Relaxed point defects in Ba2SbBi3O12 (P-31m)

Each is one defect in a periodic cell, named by the atoms that it adds and removes. Nearby atoms may have rearranged, and its site needn't be the most stable one. Unless it was free, the lattice is the bulk crystal's, which may come from another functional.

Bi in place of one Ba atom (Ba15Bi25O96Sb8, charge +1), relaxed in r2SCAN+rVV10:
144
Lattice="-11.046 0 -5.7291 5.523 9.5661 -5.7291 5.523 -9.5661 -11.4581" pbc="T T T"
O 2.06 0.01 -21.42
O -1.099 -1.979 -21.324
O 3.457 -0.001 -19.039
O 1.12 -1.856 -18.937
O -2.145 -0.011 -18.901
O 1.1 1.836 -18.935
O -1.679 -2.91 -18.832
O -1.704 2.938 -18.843
Ba 5.523 -0.003 -17.288
Ba -2.847 -4.639 -17.191
Ba 2.855 -4.586 -17.241
Ba -0.013 -0.008 -17.222
Ba 10.804 -0.008 -17.223
Ba -2.759 4.789 -17.147
O -0.914 -7.819 -15.673
O -3.838 -6.565 -15.617
O 1.642 -6.49 -15.637
O -0.69 -4.871 -15.57
O 1.658 -2.905 -15.6
O 2.152 0.001 -15.576
O 7.707 -0.014 -15.638
O 4.896 -4.721 -15.514
O 7.144 -3.034 -15.5
O -1.118 -1.869 -15.538
O 4.532 -1.905 -15.539
O -3.424 0.016 -15.504
O -1.073 1.893 -15.52
O 4.558 1.863 -15.535
O 1.706 2.981 -15.541
O -3.929 -2.969 -15.435
O -3.875 3.043 -15.407
O -0.681 4.931 -15.35
Bi -2.744 -7.959 -14.493
Sb 0.002 -6.39 -14.502
Bi -0.019 -3.245 -14.359
Sb 5.51 -3.203 -14.368
Bi 2.781 -1.62 -14.354
Bi 8.25 -1.63 -14.371
Bi 2.807 1.604 -14.368
Bi 8.257 1.612 -14.366
Sb 5.534 3.171 -14.373
Bi -5.524 -6.321 -14.336
Sb -5.534 -3.172 -14.277
Bi -2.807 -1.605 -14.283
Bi -2.782 1.618 -14.293
Bi 0.019 3.242 -14.292
O 0.937 -7.752 -13.391
O -1.635 -6.559 -13.386
O 0.679 -4.933 -13.298
O 3.76 -6.646 -13.209
O -4.847 -4.689 -13.171
O 6.145 -4.694 -13.195
O 3.875 -3.045 -13.239
O 6.479 -1.872 -13.226
O 6.483 1.815 -13.248
O 3.927 2.969 -13.215
O -1.708 -2.985 -13.111
O -4.558 -1.864 -13.115
O 1.071 -1.894 -13.129
O -2.149 -0.004 -13.075
O 3.424 -0.017 -13.144
O -4.531 1.903 -13.107
O 1.116 1.863 -13.115
O -4.895 4.72 -13.131
O 0.693 4.866 -13.083
O -1.656 2.902 -13.048
O -1.639 6.485 -13.011
O -4.485 7.722 -13.02
Ba -2.762 -4.784 -11.46
Ba 2.756 -4.788 -11.5
Ba 5.522 0 -11.459
Ba 2.847 4.64 -11.457
Ba -5.524 0 -11.358
Ba 0.013 0.007 -11.425
Ba -2.851 4.582 -11.405
O -0.916 7.819 -9.96
O 4.432 -7.641 -9.854
O -3.833 6.549 -9.888
O 1.641 6.52 -9.904
O 1.632 -6.559 -9.79
O -0.674 -4.878 -9.751
O 1.704 -2.936 -9.807
O 1.68 2.911 -9.811
O -0.69 4.879 -9.814
O 4.846 -4.652 -9.721
O -1.1 -1.837 -9.714
O 4.561 -1.817 -9.671
O 2.145 0.012 -9.745
O -1.12 1.856 -9.71
O 4.567 1.872 -9.69
O 4.901 4.694 -9.72
O -3.456 0 -9.61
O -6.2 4.596 -9.634
O -3.888 -3.011 -9.543
O -6.462 -1.816 -9.529
O -6.468 1.796 -9.528
O -3.905 2.951 -9.519
Sb 0.009 6.416 -8.774
Bi 2.713 7.95 -8.791
Bi -2.746 7.977 -8.793
Bi 0.001 -3.246 -8.585
Bi 2.788 -1.612 -8.552
Bi -0.011 3.265 -8.59
Bi -5.512 6.299 -8.596
Bi 5.526 6.365 -8.581
Bi 2.796 1.63 -8.545
Sb 5.536 3.203 -8.548
Sb -5.522 -3.178 -8.42
Bi -8.221 -1.634 -8.38
Bi -2.782 -1.612 -8.429
Bi -8.236 1.616 -8.395
Bi -2.775 1.584 -8.395
Sb -5.532 3.15 -8.409
O -1.618 6.614 -7.663
O 0.946 7.768 -7.655
O 0.678 -4.916 -7.472
O 0.675 4.968 -7.549
O 3.758 6.648 -7.467
O 3.891 -3.009 -7.401
O 3.903 3.032 -7.416
O -4.835 4.686 -7.368
O -1.684 -3.006 -7.306
O 1.092 -1.928 -7.334
O -4.605 -1.756 -7.254
O 3.339 0.012 -7.279
O 1.099 1.976 -7.321
O -7.163 3.041 -7.277
O -1.69 3.009 -7.296
O -2.059 -0.016 -7.229
O -4.609 1.743 -7.223
O -7.475 0 -7.143
Bi -5.525 0.015 -5.726
Ba 0.242 0.004 -5.693
Ba 2.762 4.783 -5.729
O -3.568 0.002 -4.312
O -1.033 -1.856 -4.159
O -1.035 1.842 -4.163
O 1.762 -2.919 -3.977
O 1.768 2.92 -3.989
O 2.194 -0.013 -3.833
Bi -2.822 1.632 -3.075
Bi -0.001 3.201 -2.876
O -2.195 0.011 -1.892
O 1.032 1.857 -1.567

One interstitial Bi atom (Ba16Bi25O96Sb8, charge +4, atomic moments summing to 0.9 μB), relaxed in r2SCAN+rVV10:
145
Lattice="-11.046 0 -5.7291 5.523 9.5661 -5.7291 5.523 -9.5661 -11.4581" pbc="T T T"
O 2.15 -0.053 -21.346
O -1.068 -1.886 -21.2
Bi -0.008 -3.188 -19.97
O 3.498 0.044 -18.967
O -2.151 -0.005 -18.859
O 1.049 1.831 -18.937
O -1.707 2.937 -18.876
O -1.705 -3.007 -18.781
O 1.109 -1.861 -18.776
Ba 5.522 -0.07 -17.184
Ba -0.045 0.099 -17.163
Ba -3.162 -4.504 -17.14
O -0.858 -7.703 -15.556
O -3.774 -6.59 -15.607
O -0.702 -5.002 -15.551
O 1.681 -3.041 -15.579
O -1.152 -1.877 -15.582
O 2.202 -0.059 -15.632
O 7.69 -0.048 -15.594
O 4.554 1.841 -15.569
O 1.65 2.853 -15.639
O 1.557 -6.491 -15.545
O 5.011 -4.729 -15.49
O 4.54 -1.983 -15.547
O -3.456 0.035 -15.46
O -1.143 1.863 -15.512
O -0.713 4.844 -15.462
O 7.179 -3.05 -15.405
O -3.964 -2.877 -15.435
O -3.912 3.033 -15.383
Bi -2.799 -7.983 -14.419
Bi -5.542 -6.315 -14.369
Bi -0.023 -3.163 -14.382
Bi 2.796 -1.632 -14.376
Bi 2.809 1.582 -14.405
Bi 8.253 1.604 -14.382
Sb 5.528 3.147 -14.414
Bi 5.524 -6.367 -14.298
Sb -5.552 -3.161 -14.273
Sb 5.518 -3.202 -14.311
Bi -2.826 -1.571 -14.262
Bi 8.236 -1.616 -14.293
Bi 0.003 3.182 -14.34
Sb -0.001 -6.39 -14.151
Bi -2.819 1.635 -14.241
O 6.474 1.797 -13.278
O 3.901 2.987 -13.271
O 1.021 -7.739 -13.222
O -1.678 -6.617 -13.227
O 3.724 -6.586 -13.208
O 0.631 -4.828 -13.21
O -4.848 -4.705 -13.213
O -1.735 -3.058 -13.192
O 3.85 -3.052 -13.238
O 1.055 -1.836 -13.187
O 3.451 -0.032 -13.186
O 1.117 1.821 -13.164
O 0.721 4.826 -13.239
O 6.038 -4.71 -13.115
O -4.549 -1.913 -13.083
O 6.482 -1.914 -13.127
O -4.563 1.885 -13.074
O -4.86 4.687 -13.112
O -1.531 6.585 -13.108
O -2.157 -0.006 -13.036
O -1.651 2.917 -13.041
O -4.402 7.658 -13.05
Ba -2.809 -4.804 -11.453
Ba -5.55 -0.057 -11.463
Ba 0.077 0.026 -11.458
Ba 2.816 4.702 -11.491
Ba 8.223 4.728 -11.459
Ba -2.716 4.778 -11.48
Ba 2.797 -4.765 -11.437
Ba 5.499 0.058 -11.427
O 4.449 -7.658 -9.877
O 1.718 -2.914 -9.87
O -1.067 -1.895 -9.881
O 1.638 -6.592 -9.825
O -0.634 -4.919 -9.844
O 4.942 -4.638 -9.8
O -3.92 -3.015 -9.83
O 1.591 6.543 -9.795
O -1.045 7.57 -9.787
O -6.485 -1.87 -9.702
O 4.554 -1.803 -9.665
O -3.494 -0.003 -9.729
O 2.14 0.032 -9.741
O -6.556 1.829 -9.688
O -1.043 1.806 -9.73
O -3.846 2.932 -9.703
O 1.714 2.979 -9.731
O -6.164 4.724 -9.699
O 4.832 4.673 -9.667
O -0.712 4.839 -9.67
O -3.814 6.49 -9.698
O 4.551 1.853 -9.649
Sb -5.515 3.164 -8.764
Bi 0.022 -3.289 -8.675
Bi -2.757 -1.693 -8.656
Sb -5.502 -3.25 -8.638
Bi 2.769 -1.612 -8.568
Bi 5.538 6.314 -8.554
Sb 0 6.359 -8.6
Bi -2.738 7.947 -8.605
Bi 2.739 7.905 -8.635
Bi -8.226 -1.661 -8.546
Bi -8.3 1.549 -8.492
Bi -2.731 1.53 -8.536
Bi 2.791 1.619 -8.509
Bi 0.001 3.215 -8.541
Sb 5.51 3.185 -8.514
O 0.689 -4.94 -7.54
O -1.685 -3.044 -7.459
O -4.457 -2.014 -7.482
O 0.973 7.718 -7.513
O 3.855 -3.059 -7.445
O 1.053 -1.953 -7.398
O -4.666 1.863 -7.365
O 3.893 3.005 -7.356
O -7.083 3.085 -7.359
O -4.823 4.564 -7.371
O 0.569 4.9 -7.369
O 3.816 6.625 -7.353
O -1.569 6.689 -7.412
O -2.175 -0.091 -7.341
O -7.575 0.004 -7.311
O 3.302 -0.019 -7.267
O 1.072 1.926 -7.276
O -1.774 2.943 -7.335
Ba -5.469 -0.514 -5.773
Ba 0.083 -0.105 -5.754
Bi -5.536 3.162 -5.728
Ba 2.718 4.787 -5.733
Ba -2.354 4.996 -5.73
Ba 5.422 9.49 -5.728
O -1.062 -1.894 -4.075
O -3.433 -0.004 -4.143
O -1.042 1.873 -4.137
O 1.715 -2.966 -4.049
O 2.121 -0.025 -3.974
O 1.799 2.992 -3.938
Bi -2.748 1.553 -2.947
O -2.141 -0.02 -1.727
O 1.045 1.869 -1.558

One interstitial O atom (Ba16Bi24O97Sb8, charge -2), relaxed in r2SCAN+rVV10:
145
Lattice="-11.046 0 -5.7291 5.523 9.5661 -5.7291 5.523 -9.5661 -11.4581" pbc="T T T"
O 2.145 -0.009 -21.293
O -1.065 -1.834 -21.237
O 1.096 -1.848 -18.86
O 3.443 0 -18.852
O 1.101 1.869 -18.865
O -1.651 -2.942 -18.79
O -2.133 0.031 -18.769
O -1.664 2.963 -18.811
O 8.13 0.008 -18.408
Ba 5.673 0.008 -17.275
Ba -2.751 -4.806 -17.215
Ba 0.068 0.009 -17.195
Ba -2.764 4.763 -17.178
O -3.807 -6.6 -15.568
O 1.749 -2.935 -15.575
O -1.078 -1.845 -15.56
O -0.94 -7.694 -15.48
O -0.639 -4.87 -15.498
O 4.897 -4.558 -15.477
O -3.891 -3.035 -15.471
O -3.409 0 -15.53
O 2.168 0.022 -15.517
O -1.05 1.857 -15.523
O 1.732 2.955 -15.548
O -0.669 4.864 -15.46
O 1.655 -6.568 -15.41
O 7.204 -2.977 -15.406
O 4.642 -1.754 -15.386
O 7.62 0.013 -15.439
O 4.602 1.864 -15.44
O -3.86 2.989 -15.439
Bi -2.706 -7.964 -14.365
Bi 0.021 -3.209 -14.371
Sb 0.032 -6.362 -14.322
Bi -5.504 -6.347 -14.349
Sb -5.524 -3.198 -14.325
Sb 5.563 -3.145 -14.279
Bi -2.796 -1.626 -14.333
Bi 2.831 -1.602 -14.33
Bi 8.294 -1.592 -14.255
Bi -2.764 1.603 -14.303
Bi 2.832 1.627 -14.312
Bi 8.263 1.632 -14.276
Bi 0.031 3.227 -14.318
Sb 5.535 3.205 -14.295
O -1.654 -6.513 -13.236
O 0.649 -4.81 -13.184
O -4.841 -4.693 -13.195
O 6.209 -4.699 -13.206
O 3.906 -3.011 -13.162
O -4.559 -1.867 -13.187
O 1.086 -1.833 -13.155
O 3.897 3.053 -13.163
O -4.839 4.694 -13.207
O 0.704 4.885 -13.191
O -1.62 6.543 -13.214
O -4.416 7.661 -13.163
O 0.996 -7.525 -13.091
O 3.94 -6.715 -13.056
O -1.691 -2.949 -13.132
O 6.541 -1.875 -13.091
O -2.129 -0.021 -13.111
O 3.417 0.012 -13.081
O -4.518 1.859 -13.134
O 1.096 1.854 -13.119
O 6.502 1.898 -13.128
O -1.669 2.944 -13.087
Ba 2.758 -4.873 -11.505
Ba -2.723 -4.795 -11.486
Ba -5.549 -0.012 -11.463
Ba 0.047 -0.008 -11.471
Ba -2.746 4.809 -11.475
Ba 5.519 0.004 -11.442
Ba 2.802 4.93 -11.374
O -1.074 -1.888 -9.863
O -3.409 -0.013 -9.866
O -1.086 1.851 -9.865
O 4.429 -7.696 -9.808
O -3.89 -3.036 -9.766
O 1.73 -2.97 -9.831
O -6.471 -1.894 -9.773
O 2.196 -0.01 -9.824
O -6.458 1.874 -9.769
O 1.744 2.928 -9.84
O -3.887 3.033 -9.765
O 4.908 4.579 -9.756
O -0.632 4.862 -9.762
O -3.803 6.598 -9.827
O 1.651 -6.524 -9.69
O -0.658 -4.881 -9.731
O 4.839 -4.688 -9.736
O 4.573 -1.866 -9.731
O 4.607 1.787 -9.668
O -6.197 4.704 -9.744
O 1.646 6.588 -9.676
O -0.938 7.685 -9.737
Bi -8.247 1.627 -8.663
Bi 5.502 6.319 -8.668
Sb -5.512 -3.197 -8.609
Bi 0.015 -3.217 -8.614
Bi -8.248 -1.617 -8.642
Bi -2.79 -1.622 -8.642
Bi 2.8 -1.619 -8.595
Bi -2.802 1.605 -8.641
Bi 2.806 1.602 -8.576
Sb -5.514 3.201 -8.616
Bi 0.011 3.19 -8.637
Sb 5.547 3.156 -8.56
Bi -5.495 6.347 -8.601
Sb 0.03 6.349 -8.575
Bi -2.7 7.944 -8.614
Bi 2.774 8.062 -8.523
O -4.547 -1.862 -7.483
O -7.61 0.006 -7.452
O -4.558 1.851 -7.489
O -7.146 3.021 -7.49
O -4.822 4.681 -7.474
O 0.665 4.79 -7.459
O -1.659 6.478 -7.493
O 0.683 -4.851 -7.446
O -1.708 -2.96 -7.428
O 3.893 -3.027 -7.447
O 1.061 -1.834 -7.404
O -2.156 -0.013 -7.428
O 3.445 -0.02 -7.385
O 1.044 1.778 -7.429
O -1.708 2.925 -7.433
O 3.896 3.02 -7.431
O 3.933 6.745 -7.306
O 0.992 7.524 -7.35
Ba 2.747 4.906 -5.76
Ba -5.557 -0.007 -5.741
Ba -2.703 4.646 -5.681
Ba -0.173 0.001 -5.529
O -1.28 -2.294 -4.298
O -1.272 2.299 -4.313
O 2.223 -0.003 -4.17
O 1.721 2.966 -4.175
O 1.704 -2.944 -4.146
O -3.65 0.012 -3.985
O -1.124 0.003 -2.972
Bi -0.009 3.262 -2.965
Bi -2.736 1.522 -2.8
O 1.103 1.901 -1.735
Ba -0.284 0.004 -0.272
